Relaxed structures: ZrAu2Al

In ZrAu2Al, a fraction x of the Au atoms was replaced by Pd. Every composition used one cell of 12 atoms with 6 of these sites, and the atoms and the lattice relaxed.

ZrAu2Al (Immm), relaxed in r2SCAN:
{"group": "Immm", "cell": {"a": 4.684, "b": 4.686, "c": 6.58}, "sites": [["Al", "2c", 0, 0, 0.5], ["Au", "4j", 0, 0.5, 0.2498], ["Zr", "2a", 0, 0, 0]]}

ZrAu2Al (Immm), relaxed in PBEsol:
{"group": "Immm", "cell": {"a": 4.648, "b": 4.651, "c": 6.558}, "sites": [["Al", "2c", 0, 0, 0.5], ["Au", "4j", 0, 0.5, 0.2497], ["Zr", "2a", 0, 0, 0]]}

ZrAu2Al (Immm), relaxed in HSE06:
{"group": "Immm", "cell": {"a": 4.685, "b": 4.687, "c": 6.565}, "sites": [["Al", "2c", 0, 0, 0.5], ["Au", "4j", 0, 0.5, 0.2498], ["Zr", "2a", 0, 0, 0]]}

ZrAu2Al (Immm), relaxed in HSE03:
{"group": "Immm", "cell": {"a": 4.688, "b": 4.69, "c": 6.572}, "sites": [["Al", "2c", 0, 0, 0.5], ["Au", "4j", 0, 0.5, 0.2498], ["Zr", "2a", 0, 0, 0]]}

Zr3PdAu5Al3 (Imm2), relaxed in PBEsol:
{"group": "Imm2", "cell": {"a": 4.601, "b": 13.909, "c": 6.558}, "sites": [["Al", "2a", 0, 0, 0.4941], ["Al", "4d", 0, 0.338, 0.5052], ["Au", "2b", 0, 0.5, 0.2375], ["Au", "4d", 0, 0.1587, 0.253], ["Au", "4d", 0, 0.1676, 0.7503], ["Pd", "2b", 0, 0.5, 0.7529], ["Zr", "2a", 0, 0, 0.9956], ["Zr", "4d", 0, 0.3307, 0.0015]]}

Zr3PdAu5Al3 (Imm2), relaxed in HSE03:
{"group": "Imm2", "cell": {"a": 4.635, "b": 13.971, "c": 6.602}, "sites": [["Al", "2a", 0, 0, 0.493], ["Al", "4d", 0, 0.3373, 0.5052], ["Au", "2b", 0, 0.5, 0.2415], ["Au", "4d", 0, 0.1606, 0.2524], ["Au", "4d", 0, 0.1679, 0.7509], ["Pd", "2b", 0, 0.5, 0.7492], ["Zr", "2a", 0, 0, 0.9974], ["Zr", "4d", 0, 0.3323, 0.001]]}

ZrPdAuAl (Imm2), relaxed in r2SCAN:
{"group": "Imm2", "cell": {"a": 4.584, "b": 4.599, "c": 6.561}, "sites": [["Al", "2a", 0, 0, 0.4998], ["Au", "2b", 0, 0.5, 0.2489], ["Pd", "2b", 0, 0.5, 0.7514], ["Zr", "2a", 0, 0, 0]]}

ZrPdAuAl (Imm2), relaxed in PBEsol:
{"group": "Imm2", "cell": {"a": 4.555, "b": 4.572, "c": 6.523}, "sites": [["Al", "2a", 0, 0, 0.4998], ["Au", "2b", 0, 0.5, 0.2488], ["Pd", "2b", 0, 0.5, 0.7514], ["Zr", "2a", 0, 0, 0]]}

ZrPdAuAl (Imm2), relaxed in HSE06:
{"group": "Imm2", "cell": {"a": 4.575, "b": 4.594, "c": 6.57}, "sites": [["Al", "2a", 0, 0, 0.4996], ["Au", "2b", 0, 0.5, 0.2485], ["Pd", "2b", 0, 0.5, 0.7519], ["Zr", "2a", 0, 0, 0]]}

ZrPdAuAl (Imm2), relaxed in HSE03:
{"group": "Imm2", "cell": {"a": 4.582, "b": 4.598, "c": 6.568}, "sites": [["Al", "2a", 0, 0, 0.4997], ["Au", "2b", 0, 0.5, 0.2489], ["Pd", "2b", 0, 0.5, 0.7514], ["Zr", "2a", 0, 0, 0]]}

Zr3Pd5AuAl3 (Imm2), unstable to distortion according to a learned potential, relaxed in PBEsol:
{"group": "Imm2", "cell": {"a": 4.588, "b": 13.382, "c": 6.459}, "sites": [["Al", "2a", 0, 0, 0.4956], ["Al", "4d", 0, 0.332, 0.503], ["Au", "2b", 0, 0.5, 0.2568], ["Pd", "2b", 0, 0.5, 0.7397], ["Pd", "4d", 0, 0.1659, 0.2631], ["Pd", "4d", 0, 0.1677, 0.7377], ["Zr", "2a", 0, 0, 0.0043], ["Zr", "4d", 0, 0.3308, 0.9981]]}

Zr3Pd5AuAl3 (Imm2), unstable to distortion according to a learned potential, relaxed in HSE03:
{"group": "Imm2", "cell": {"a": 4.622, "b": 13.438, "c": 6.506}, "sites": [["Al", "2a", 0, 0, 0.4958], ["Al", "4d", 0, 0.3319, 0.5031], ["Au", "2b", 0, 0.5, 0.2581], ["Pd", "2b", 0, 0.5, 0.7372], ["Pd", "4d", 0, 0.1658, 0.2649], ["Pd", "4d", 0, 0.1676, 0.7362], ["Zr", "2a", 0, 0, 0.0048], ["Zr", "4d", 0, 0.3307, 0.9979]]}

ZrPd2Al (Immm), relaxed in r2SCAN (doubtful: a reported test of magnetic order or of stability may not show what is said of it):
{"group": "Immm", "cell": {"a": 4.454, "b": 4.602, "c": 6.471}, "sites": [["Al", "2c", 0, 0, 0.5], ["Pd", "4j", 0, 0.5, 0.2368], ["Zr", "2a", 0, 0, 0]]}

ZrPd2Al (Immm), relaxed in PBEsol (doubtful: a reported test of magnetic order or of stability may not show what is said of it):
{"group": "Immm", "cell": {"a": 4.432, "b": 4.571, "c": 6.429}, "sites": [["Al", "2c", 0, 0, 0.5], ["Pd", "4j", 0, 0.5, 0.2376], ["Zr", "2a", 0, 0, 0]]}

ZrPd2Al (Immm), relaxed in HSE06:
{"group": "Immm", "cell": {"a": 4.446, "b": 4.603, "c": 6.471}, "sites": [["Al", "2c", 0, 0, 0.5], ["Pd", "4j", 0, 0.5, 0.2351], ["Zr", "2a", 0, 0, 0]]}

ZrPd2Al (Immm), relaxed in HSE03:
{"group": "Immm", "cell": {"a": 4.449, "b": 4.606, "c": 6.475}, "sites": [["Al", "2c", 0, 0, 0.5], ["Pd", "4j", 0, 0.5, 0.2355], ["Zr", "2a", 0, 0, 0]]}
